Relaxed point defects in TeHf2N2 (Immm)

Each is one defect in a periodic cell, named by the atoms that it adds and removes. Nearby atoms may have rearranged, and its site needn't be the most stable one. Unless it was free, the lattice is the bulk crystal's, which may come from another functional.

Hf in place of one N atom (Hf49N47Te24, charge +4, atomic moments summing to 0.6 μB), relaxed in r2SCAN:
120
Lattice="-7.9788 7.6519 0 7.9788 7.6519 0 -1.9947 1.913 -18.8159" pbc="T T T"
Te -9.339 9.569 -18.81
Hf -1.981 3.814 -16.562
Hf -5.98 7.667 -16.586
Hf -1.965 7.659 -16.595
Hf 2.018 7.652 -16.573
Hf -5.98 11.464 -16.582
Hf -1.965 11.472 -16.591
Hf 2.017 11.478 -16.571
Hf -1.981 15.315 -16.564
N -3.972 3.823 -15.863
N 0.013 3.814 -15.865
N -7.966 7.664 -15.868
N -3.972 7.664 -15.908
N 0.022 7.652 -15.889
N 4.007 7.655 -15.863
N -3.972 11.465 -15.903
N 0.022 11.478 -15.888
N -5.965 5.75 -15.552
N -1.97 5.744 -15.555
N -1.983 9.564 -15.55
N -1.971 13.387 -15.552
N -1.985 1.912 -15.504
N 2.014 5.729 -15.549
N -5.975 9.563 -15.531
N 2.011 9.565 -15.524
Hf 0.013 5.726 -14.905
Hf -3.974 5.78 -14.937
Hf -7.958 9.564 -14.864
Hf -3.972 9.563 -14.903
Hf 0.014 9.564 -14.915
Hf 4.003 9.564 -14.877
Hf -3.975 13.35 -14.935
Hf 0.014 13.405 -14.906
Te -0.187 7.645 -12.615
Te -0.177 11.484 -12.614
Te 0.08 3.846 -12.519
Te -3.961 3.969 -12.55
Te 3.996 7.504 -12.549
Te -7.907 7.633 -12.52
Te -4.023 7.65 -12.548
Te -4.016 11.474 -12.546
Hf 3.976 9.565 -10.797
Hf 1.52 7.654 -10.388
Hf 1.522 11.472 -10.386
Hf -2.124 7.589 -10.287
Hf -2.123 11.538 -10.286
Hf -1.665 3.755 -10.207
Hf -5.883 7.565 -10.247
Hf -5.881 11.563 -10.247
Hf -1.667 15.374 -10.206
N 2.06 9.562 -9.727
N -1.943 5.652 -9.567
N 2.049 5.898 -9.565
N -5.854 9.564 -9.574
N -2.111 9.564 -9.581
N 2.048 13.231 -9.565
N -1.943 13.475 -9.566
N -3.981 7.536 -9.217
N -0.146 7.671 -9.236
N 4.373 8.051 -9.213
N 4.372 11.076 -9.215
N -0.144 11.456 -9.235
N -3.98 11.592 -9.215
N 0.152 3.817 -9.136
N -7.826 7.659 -9.136
Hf -3.901 5.52 -8.608
Hf 4.079 5.957 -8.607
Hf -3.981 9.564 -8.54
Hf -0.317 9.563 -8.451
Hf 0.02 5.744 -8.422
Hf -7.576 9.564 -8.388
Hf 0.019 13.384 -8.422
Hf 3.736 9.564 -8.001
Te -1.941 1.912 -6.296
Te -5.837 5.685 -6.316
Te -1.952 5.735 -6.302
Te 2.139 5.79 -6.315
Te -2.169 9.567 -6.259
Te -1.952 13.4 -6.299
Te -5.883 9.564 -6.185
Te 1.551 9.562 -6.178
Hf -1.989 3.818 -3.949
Hf 2.01 3.843 -3.923
Hf -5.968 7.636 -3.92
Hf -1.994 7.637 -3.935
Hf 1.985 7.639 -3.923
Hf 5.993 7.66 -3.944
Hf -1.996 11.495 -3.935
Hf 1.984 11.49 -3.925
N -3.983 3.823 -3.304
N 0.011 3.826 -3.3
N -3.985 7.644 -3.278
N -0.012 7.643 -3.275
N -7.976 7.653 -3.293
N 3.987 7.654 -3.299
N -3.976 11.488 -3.278
N -0.002 11.489 -3.277
N -1.99 1.914 -2.958
N -1.993 5.729 -2.954
N -1.991 9.567 -2.966
N -5.982 5.736 -2.935
N 1.996 5.742 -2.935
N -5.973 9.566 -2.943
N 1.992 9.566 -2.947
N -1.992 13.4 -2.949
Hf 0.007 1.916 -2.267
Hf -3.979 5.725 -2.256
Hf -0.004 5.73 -2.253
Hf 4 5.753 -2.253
Hf -3.98 9.567 -2.257
Hf -0.006 9.568 -2.259
Hf 3.987 9.567 -2.271
Hf -0.002 13.395 -2.251
Te -0.617 3.809 -0.007
Te 3.374 3.825 -0.001
Te -3.346 7.655 -0.011
Te 0.646 7.656 -0.012
Te 4.626 7.659 -0.001
Te -0.62 11.483 -0.002
Te 3.371 11.474 -0.007

Hf in place of one Te atom (Hf49N48Te23, charge +2), relaxed in r2SCAN:
120
Lattice="-7.9788 7.6519 0 7.9788 7.6519 0 -1.9947 1.913 -18.8159" pbc="T T T"
Hf -6.036 7.622 -16.486
Hf 2.046 7.622 -16.484
Hf -1.995 7.655 -16.488
Hf -6.037 11.506 -16.484
Hf -1.996 11.472 -16.489
Hf 2.047 11.505 -16.485
Hf -1.995 3.861 -16.341
Hf -1.997 15.267 -16.342
N -4.013 7.66 -15.901
N 0.022 7.66 -15.898
N -4.013 11.467 -15.901
N 0.022 11.467 -15.902
N -3.992 3.851 -15.744
N 0.002 3.852 -15.744
N 3.986 7.624 -15.744
N 0.001 15.276 -15.749
N 1.994 5.738 -15.468
N -6.008 9.563 -15.528
N -1.995 9.564 -15.494
N 2.017 9.564 -15.526
N 1.994 13.39 -15.469
N -1.995 5.811 -15.402
N 5.983 9.564 -15.417
N -1.996 13.317 -15.405
Hf -4.015 9.564 -14.86
Hf 0.024 9.564 -14.859
Hf -3.999 5.786 -14.777
Hf 0.009 5.786 -14.774
Hf -7.966 9.563 -14.76
Hf 3.976 9.564 -14.757
Hf -4 13.34 -14.777
Hf 0.008 13.341 -14.78
Te -3.986 3.836 -12.507
Te 0 3.836 -12.507
Te 3.983 7.639 -12.508
Te -3.994 7.69 -12.546
Te 0.016 7.69 -12.539
Te -4.005 11.433 -12.546
Te 0.008 11.437 -12.547
Te -0.005 15.292 -12.515
Hf -1.993 3.832 -10.257
Hf -5.993 7.652 -10.278
Hf -1.993 7.654 -10.274
Hf 2.004 7.652 -10.259
Hf -5.993 11.484 -10.267
Hf -1.994 11.47 -10.282
Hf 2.004 11.471 -10.268
Hf -1.994 15.303 -10.267
N -1.993 1.915 -9.506
N -1.992 5.747 -9.491
N 1.994 5.742 -9.487
N -5.988 9.567 -9.516
N -1.993 9.562 -9.5
N 1.998 9.563 -9.485
N -1.993 13.383 -9.521
N 1.995 13.389 -9.518
N -3.988 3.828 -9.306
N 0 3.834 -9.303
N 3.995 7.65 -9.308
N -3.992 7.654 -9.339
N 0 7.655 -9.325
N -3.988 11.475 -9.337
N -0.001 11.469 -9.334
N 0 15.302 -9.317
Hf 0 1.914 -8.557
Hf -3.996 5.746 -8.557
Hf 4 5.733 -8.557
Hf -3.997 9.564 -8.566
Hf 0 9.563 -8.551
Hf 0 13.384 -8.568
Hf 0.001 5.748 -8.543
Hf 3.999 9.564 -8.545
Te -1.989 1.931 -6.31
Te -2.001 5.772 -6.278
Te 2.012 5.767 -6.278
Te -2.008 9.53 -6.285
Te 1.997 9.536 -6.277
Te -5.977 9.584 -6.317
Te -1.991 13.376 -6.318
Te 1.992 13.376 -6.318
Hf -5.971 7.652 -4.066
Hf 5.971 7.653 -4.064
Hf -2.004 11.429 -4.05
Hf -2.003 3.875 -4.046
Hf 2.004 3.875 -4.047
Hf -2.019 7.652 -3.965
Hf 2.02 7.652 -3.964
Hf 2.004 11.43 -4.047
N -3.989 3.826 -3.356
N 0 3.899 -3.42
N -7.979 7.653 -3.407
N -0.001 11.405 -3.422
N -3.989 11.478 -3.357
N -4.012 7.652 -3.298
N 0.001 7.652 -3.329
N 4.012 7.653 -3.296
N -1.996 1.941 -3.077
N -5.982 9.592 -3.08
N -1.997 13.363 -3.081
N 1.997 13.364 -3.079
N -2.017 5.749 -2.922
N 2.018 5.748 -2.923
N -2.017 9.556 -2.926
N 2.018 9.556 -2.924
Hf 0.001 1.95 -2.481
Hf 0 13.355 -2.483
Hf -4.042 5.71 -2.339
Hf 0.001 5.743 -2.335
Hf 4.042 5.71 -2.34
Hf -4.041 9.594 -2.341
Hf 0 9.562 -2.336
Hf 4.042 9.595 -2.339
Te 0 3.463 -0.004
Te -3.989 3.825 -0.004
Te 3.989 3.826 -0.004
Te -0.001 7.65 -0.003
Te 5.001 7.648 -0.002
Hf -7.975 7.651 -0.007
Te -5.002 7.652 -0.005
Te 0 11.839 -0.004

Hf in place of one Te atom (Hf49N48Te23, charge +4), loosely relaxed in r2SCAN:
120
Lattice="-7.9788 7.6519 0 7.9788 7.6519 0 -1.9947 1.913 -18.8159" pbc="T T T"
Te 1.288 5.709 -18.801
Te -9.288 9.577 -18.791
Te -5.314 9.606 -18.792
Te -1.299 9.591 -18.804
Te 2.702 9.59 -18.811
Te -2.678 13.343 -18.799
Te 1.296 13.377 -18.784
Hf -1.999 3.814 -16.532
Hf -5.989 7.646 -16.533
Hf -2.003 7.642 -16.543
Hf 1.991 7.654 -16.539
Hf -5.985 11.472 -16.519
Hf -1.999 11.486 -16.525
Hf 1.987 11.482 -16.525
Hf -1.994 15.313 -16.542
N -0.003 3.823 -15.867
N -3.993 7.648 -15.875
N -0.007 7.648 -15.882
N 3.986 7.653 -15.886
N -3.991 11.479 -15.858
N -0.007 11.477 -15.858
N 3.984 11.475 -15.866
N -0.003 15.305 -15.872
N -5.983 5.74 -15.51
N -1.994 5.738 -15.533
N 1.996 5.745 -15.524
N -5.991 9.561 -15.514
N -2.004 9.556 -15.536
N 1.983 9.557 -15.523
N 5.975 9.56 -15.517
N -1.994 13.397 -15.526
Hf -3.99 5.726 -14.867
Hf -0.007 5.729 -14.873
Hf -7.982 9.562 -14.857
Hf -3.988 9.558 -14.873
Hf -0.008 9.557 -14.878
Hf 3.985 9.561 -14.863
Hf -3.991 13.409 -14.869
Hf -0.008 13.404 -14.863
Te -3.957 3.813 -12.558
Te -0.03 3.82 -12.559
Te -3.952 7.647 -12.585
Te -0.04 7.636 -12.588
Te 4.017 7.662 -12.565
Te -3.947 11.482 -12.583
Te -0.038 11.479 -12.583
Te -0.03 15.308 -12.558
Hf -5.893 7.639 -10.404
Hf 1.906 7.64 -10.407
Hf -5.892 11.492 -10.406
Hf 1.906 11.493 -10.404
Hf -1.993 3.75 -10.252
Hf -1.994 7.544 -10.333
Hf -1.993 11.587 -10.332
Hf -1.993 15.383 -10.255
N -1.993 9.565 -9.692
N -5.983 5.741 -9.567
N 1.996 5.74 -9.572
N -5.784 9.566 -9.623
N 1.797 9.566 -9.626
N 0.088 3.793 -9.5
N -1.994 5.616 -9.525
N -7.891 7.688 -9.501
N 3.903 7.688 -9.503
N 3.903 11.445 -9.497
N -1.993 13.517 -9.528
N -3.917 7.585 -9.317
N -0.069 7.585 -9.319
N -3.916 11.547 -9.316
N -0.07 11.547 -9.314
N -1.995 1.914 -8.891
Hf -7.761 9.566 -8.735
Hf -3.867 9.566 -8.706
Hf -0.118 9.566 -8.706
Hf 3.773 9.566 -8.733
Hf -4.049 5.65 -8.623
Hf 0.064 5.65 -8.625
Hf 3.929 5.831 -8.626
Hf 0.062 13.483 -8.623
Hf 5.982 9.565 -6.656
Te -1.996 4.88 -6.416
Te -1.993 14.251 -6.419
Te -5.981 5.736 -6.271
Te 1.995 5.739 -6.279
Te -1.995 9.562 -6.279
Te -7.118 9.561 -6.027
Te 3.128 9.567 -6.032
Hf 1.913 3.862 -3.895
Hf -6.065 7.602 -3.885
Hf 2.067 7.611 -3.895
Hf 2.065 11.523 -3.887
Hf -2 7.729 -3.846
Hf -2.001 11.394 -3.847
Hf -1.996 3.955 -3.724
Hf 5.972 7.52 -3.725
N -4.041 7.679 -3.29
N 0.026 7.685 -3.299
N -4.027 11.439 -3.296
N 0.039 11.445 -3.295
N -3.972 3.897 -3.108
N -0.007 3.892 -3.123
N 3.985 7.583 -3.12
N 5.978 9.563 -3.128
N -0.03 15.23 -3.11
N -6.054 9.56 -2.956
N 2.054 9.566 -2.958
N 1.99 5.737 -2.906
N -1.998 5.849 -2.857
N -2.001 9.562 -2.874
N -2.003 13.277 -2.86
N 1.988 13.388 -2.886
Hf -0.024 1.905 -2.202
Hf 3.96 5.66 -2.156
Hf 0.019 5.814 -2.156
Hf -4.081 9.564 -2.227
Hf 0.08 9.561 -2.23
Hf 4 9.57 -2.2
Hf -4.015 5.812 -2.141
Hf 0.012 13.313 -2.145
Te -0.722 3.8 0.001

Hf in place of one Te atom (Hf49N48Te23, charge -2), loosely relaxed in r2SCAN:
120
Lattice="-7.9788 7.6519 0 7.9788 7.6519 0 -1.9947 1.913 -18.8159" pbc="T T T"
Hf -6.042 7.649 -16.502
Hf -1.994 7.614 -16.499
Hf 2.053 7.649 -16.498
Hf -6.043 11.475 -16.5
Hf -1.995 11.509 -16.5
Hf 2.053 11.475 -16.501
Hf -1.994 3.707 -16.302
Hf -1.995 15.416 -16.305
N -4.015 7.661 -15.912
N 0.025 7.662 -15.907
N -4.016 11.463 -15.913
N 0.025 11.462 -15.913
N 0.019 3.844 -15.681
N 3.971 7.628 -15.685
N 3.97 11.495 -15.684
N 0.02 15.281 -15.688
N 1.993 5.736 -15.487
N -5.991 9.562 -15.513
N -1.995 9.563 -15.505
N 2.002 9.562 -15.51
N 1.995 13.388 -15.489
N -1.995 5.826 -15.394
N -1.995 13.298 -15.395
N 5.985 9.561 -15.173
Hf -3.996 9.563 -14.891
Hf 0.006 9.563 -14.889
Hf -3.993 5.773 -14.805
Hf 0.003 5.774 -14.802
Hf -3.994 13.351 -14.806
Hf 0.003 13.351 -14.808
Hf -7.936 9.562 -14.72
Hf 3.947 9.562 -14.72
Te -3.992 3.858 -12.467
Te 0.008 3.858 -12.465
Te 3.972 7.612 -12.47
Te -3.989 7.68 -12.541
Te 0.013 7.688 -12.529
Te -4.005 11.442 -12.543
Te 0.01 11.437 -12.542
Te 0.009 15.268 -12.477
Hf -1.995 3.835 -10.254
Hf -5.992 7.65 -10.285
Hf 2.004 7.649 -10.255
Hf -1.992 7.652 -10.279
Hf -5.997 11.488 -10.27
Hf -1.994 11.468 -10.296
Hf 2.004 11.471 -10.271
Hf -1.995 15.302 -10.269
N -1.994 1.915 -9.518
N -1.991 5.749 -9.491
N 1.991 5.741 -9.481
N -5.988 9.567 -9.532
N -1.991 9.562 -9.512
N 1.996 9.562 -9.486
N -1.995 13.38 -9.538
N 1.993 13.388 -9.527
N -3.988 3.828 -9.296
N 0 3.836 -9.286
N 3.993 7.649 -9.292
N -3.991 7.654 -9.337
N -0.004 7.654 -9.312
N -3.985 11.476 -9.344
N -0.003 11.467 -9.333
N -0.001 15.301 -9.305
Hf 0.001 1.915 -8.554
Hf -3.998 5.745 -8.553
Hf 4.002 5.728 -8.554
Hf -3.999 9.567 -8.569
Hf 0 13.381 -8.569
Hf 0 5.748 -8.528
Hf -0.003 9.563 -8.545
Hf 3.997 9.566 -8.539
Te -5.968 9.603 -6.357
Te -2.002 13.361 -6.359
Te 1.999 13.356 -6.357
Te -2.005 1.944 -6.348
Te -2.003 5.785 -6.283
Te 2.012 5.774 -6.282
Te -2.008 9.526 -6.297
Te 1.993 9.536 -6.285
Hf -5.941 7.654 -4.104
Hf 5.942 7.654 -4.104
Hf -1.997 3.865 -4.017
Hf 2 3.866 -4.019
Hf -1.997 11.442 -4.023
Hf 1.999 11.443 -4.02
Hf -2 7.652 -3.935
Hf 2.002 7.653 -3.934
N -7.979 7.655 -3.651
N 0.001 3.918 -3.43
N 0.001 11.39 -3.431
N -3.989 3.828 -3.335
N -3.996 7.654 -3.315
N 0.001 7.653 -3.319
N 3.997 7.654 -3.311
N -3.987 11.479 -3.338
N -2.014 1.935 -3.136
N -5.964 5.721 -3.141
N -5.964 9.588 -3.141
N -2.013 13.372 -3.143
N -2.02 5.754 -2.911
N 2.022 5.753 -2.911
N -2.019 9.554 -2.918
N 2.02 9.554 -2.913
Hf 0.001 1.8 -2.52
Hf 0 13.509 -2.523
Hf -4.047 5.741 -2.324
Hf 0.001 5.706 -2.324
Hf 4.049 5.74 -2.324
Hf -4.047 9.566 -2.326
Hf 0 9.601 -2.327
Hf 4.047 9.567 -2.322
Hf 0 0 -0.001
Te 0.001 3.287 0
Te -3.991 3.832 -0.002
Te 3.989 3.825 -0.004
Te -4.823 7.65 -0.004
Te 0 7.653 -0.003
Te 4.825 7.65 -0.002
Te -0.002 12.017 -0.008

Hf in place of one Te atom (Hf49N48Te23, charge +1, atomic moments summing to 0.6 μB), loosely relaxed in r2SCAN:
120
Lattice="-7.9788 7.6519 0 7.9788 7.6519 0 -1.9947 1.913 -18.8159" pbc="T T T"
Hf -6.032 7.642 -16.499
Hf -1.99 7.635 -16.496
Hf 2.042 7.621 -16.476
Hf -6.033 11.485 -16.498
Hf -1.991 11.491 -16.498
Hf 2.043 11.506 -16.478
Hf -1.972 3.799 -16.325
Hf -1.973 15.329 -16.327
N -4.006 7.657 -15.908
N 0.022 7.657 -15.896
N -4.007 11.47 -15.908
N 0.022 11.469 -15.9
N -3.987 3.834 -15.75
N 0.023 3.841 -15.717
N -7.956 7.635 -15.722
N 3.991 7.642 -15.748
N -5.979 5.739 -15.475
N 1.999 5.736 -15.473
N -5.99 9.563 -15.517
N -1.991 9.564 -15.506
N 2.008 9.564 -15.509
N -1.986 5.803 -15.407
N -1.988 13.324 -15.41
N -1.986 1.911 -15.309
Hf -3.997 9.563 -14.868
Hf 0.015 9.564 -14.862
Hf -3.99 5.776 -14.798
Hf 0.013 5.776 -14.781
Hf -3.99 13.351 -14.798
Hf 0.012 13.351 -14.787
Hf -7.942 9.563 -14.73
Hf 3.964 9.564 -14.738
Te -3.986 7.674 -12.554
Te -4.003 11.447 -12.554
Te -3.987 3.846 -12.499
Te 0.003 3.85 -12.491
Te 3.981 7.632 -12.501
Te 0.014 7.677 -12.539
Te 0.01 11.448 -12.548
Te 0.002 15.282 -12.5
Hf -1.991 3.832 -10.256
Hf -5.989 7.652 -10.28
Hf -1.991 7.653 -10.276
Hf 2.003 7.651 -10.258
Hf -5.991 11.484 -10.268
Hf -1.993 11.47 -10.287
Hf 2.003 11.472 -10.269
Hf -1.992 15.302 -10.267
N -1.992 1.915 -9.508
N -5.981 5.737 -9.521
N -1.99 5.747 -9.491
N 1.995 5.741 -9.487
N -5.986 9.567 -9.521
N -1.991 9.563 -9.503
N 1.999 9.562 -9.489
N -1.992 13.382 -9.523
N -3.987 3.828 -9.305
N 0.002 3.834 -9.298
N -7.976 7.65 -9.313
N 3.996 7.65 -9.304
N -3.988 7.654 -9.338
N 0 7.654 -9.32
N -3.985 11.475 -9.338
N 0 11.469 -9.333
Hf 0.003 1.913 -8.556
Hf -3.993 5.745 -8.556
Hf 4 5.732 -8.556
Hf -3.994 9.565 -8.566
Hf 0.002 13.383 -8.568
Hf 0.002 5.747 -8.537
Hf 0 9.563 -8.549
Hf 3.998 9.565 -8.545
Te -1.992 1.941 -6.317
Te -1.996 5.765 -6.272
Te 2.015 5.769 -6.277
Te -2.002 9.537 -6.281
Te 1.999 9.535 -6.278
Te -5.976 9.594 -6.33
Te -1.995 13.367 -6.326
Te 1.998 13.369 -6.332
Hf -5.946 7.652 -4.094
Hf 5.96 7.653 -4.085
Hf -1.994 3.865 -4.025
Hf 2.009 3.865 -4.041
Hf -2 7.652 -3.958
Hf 2.012 7.652 -3.961
Hf -1.995 11.44 -4.03
Hf 2.009 11.44 -4.04
N -7.969 7.652 -3.514
N 0.009 3.892 -3.416
N 0.008 11.413 -3.418
N -3.983 11.477 -3.352
N -3.983 3.828 -3.35
N -3.993 7.652 -3.308
N 0.005 7.652 -3.318
N 4.004 7.653 -3.313
N -1.991 1.922 -3.072
N -5.959 5.723 -3.105
N -5.959 9.581 -3.106
N -1.992 13.381 -3.077
N -2.01 5.747 -2.916
N 2.018 5.746 -2.925
N -2.01 9.558 -2.921
N 2.018 9.559 -2.925
Hf 0.024 1.887 -2.498
Hf 0.023 13.416 -2.5
Hf -4.037 5.731 -2.326
Hf 0.006 5.724 -2.328
Hf 4.039 5.709 -2.347
Hf -4.036 9.574 -2.327
Hf 0.005 9.581 -2.329
Hf 4.038 9.595 -2.346
Te 0 3.4 -0.003
Te 3.991 3.833 -0.003
Te -5.019 7.653 -0.004
Te -0.012 7.652 -0.005
Te 4.765 7.652 -0.003
Hf 7.697 7.652 -0.002
Te 3.991 11.472 -0.003
Te 0 11.903 -0.005

Hf in place of one Te atom (Hf49N48Te23, charge -1, atomic moments summing to 0.6 μB), relaxed in r2SCAN:
120
Lattice="-7.9788 7.6519 0 7.9788 7.6519 0 -1.9947 1.913 -18.8159" pbc="T T T"
Hf -6.037 7.644 -16.497
Hf -1.995 7.617 -16.499
Hf 2.048 7.642 -16.493
Hf -6.039 11.482 -16.496
Hf -1.995 11.507 -16.501
Hf 2.048 11.482 -16.495
Hf -1.992 3.732 -16.291
Hf -1.994 15.391 -16.294
N -4.014 7.658 -15.909
N 0.024 7.659 -15.905
N -4.015 11.466 -15.91
N 0.024 11.465 -15.91
N 0.018 3.836 -15.695
N -7.961 7.638 -15.7
N 3.973 7.638 -15.701
N 3.973 11.485 -15.7
N 1.994 5.737 -15.483
N -5.989 9.562 -15.511
N -1.995 9.563 -15.508
N 2 9.562 -15.508
N 1.995 13.388 -15.485
N -1.995 5.823 -15.389
N -1.995 13.301 -15.391
N 5.985 9.561 -15.193
Hf -3.996 9.563 -14.883
Hf 0.005 9.563 -14.881
Hf -3.994 5.774 -14.8
Hf 0.004 5.775 -14.796
Hf -3.994 13.349 -14.8
Hf 0.005 13.349 -14.802
Hf -7.935 9.562 -14.713
Hf 3.947 9.562 -14.714
Te -3.993 3.852 -12.476
Te 0.007 3.857 -12.474
Te 3.974 7.62 -12.477
Te -3.989 7.674 -12.546
Te 0.011 7.677 -12.536
Te -4.002 11.448 -12.548
Te 0.008 11.446 -12.547
Te 0.009 15.269 -12.483
Hf -1.993 3.834 -10.255
Hf -5.99 7.65 -10.282
Hf 2.002 7.649 -10.255
Hf -1.992 7.653 -10.278
Hf -5.994 11.487 -10.269
Hf -1.994 11.468 -10.294
Hf 2.002 11.471 -10.271
Hf -1.995 15.302 -10.268
N -1.994 1.915 -9.516
N -1.991 5.748 -9.491
N 1.991 5.741 -9.481
N -5.988 9.567 -9.528
N -1.991 9.562 -9.51
N 1.996 9.562 -9.487
N -1.994 13.38 -9.534
N 1.994 13.387 -9.524
N -3.989 3.828 -9.3
N 0 3.836 -9.29
N 3.993 7.649 -9.296
N -3.99 7.653 -9.337
N -0.003 7.654 -9.315
N -3.985 11.476 -9.343
N -0.003 11.468 -9.333
N 0 15.301 -9.307
Hf 0.001 1.915 -8.556
Hf -3.996 5.744 -8.553
Hf 4.001 5.729 -8.555
Hf -3.997 9.567 -8.569
Hf -0.001 13.381 -8.569
Hf 0 5.748 -8.53
Hf -0.003 9.563 -8.547
Hf 3.996 9.566 -8.542
Te -2.005 1.944 -6.34
Te -2.001 5.77 -6.278
Te 2.011 5.77 -6.276
Te -2.007 9.544 -6.29
Te 1.992 9.541 -6.279
Te -5.971 9.598 -6.349
Te -2 13.36 -6.35
Te 2.001 13.36 -6.349
Hf -5.94 7.654 -4.112
Hf 5.941 7.655 -4.11
Hf -1.998 3.866 -4.022
Hf 2 3.868 -4.025
Hf -1.998 11.441 -4.027
Hf 2 11.441 -4.026
Hf -1.999 7.653 -3.944
Hf 2.002 7.653 -3.941
N -7.978 7.655 -3.632
N 0.001 3.915 -3.434
N 0.001 11.393 -3.436
N -3.989 3.828 -3.34
N -3.994 7.654 -3.316
N 0.001 7.653 -3.316
N 3.995 7.654 -3.313
N -3.988 11.48 -3.342
N -5.966 5.73 -3.128
N -5.966 9.579 -3.127
N 5.968 9.577 -3.121
N -2.011 13.381 -3.126
N 2.02 5.75 -2.914
N -2.019 5.751 -2.915
N -2.018 9.558 -2.92
N 2.019 9.558 -2.916
Hf 0.003 1.825 -2.531
Hf 0.002 13.483 -2.534
Hf -4.043 5.736 -2.329
Hf 0.001 5.709 -2.323
Hf 4.044 5.733 -2.329
Hf -4.042 9.573 -2.33
Hf 0 9.599 -2.326
Hf 4.043 9.574 -2.328
Te 0.002 3.302 -0.001
Te -3.99 3.828 -0.003
Te 3.99 3.829 -0.003
Te -4.87 7.649 -0.005
Te -0.001 7.653 -0.002
Te 4.857 7.652 -0.003
Hf 7.964 7.651 -0.006
Te 0.001 12.002 -0.006
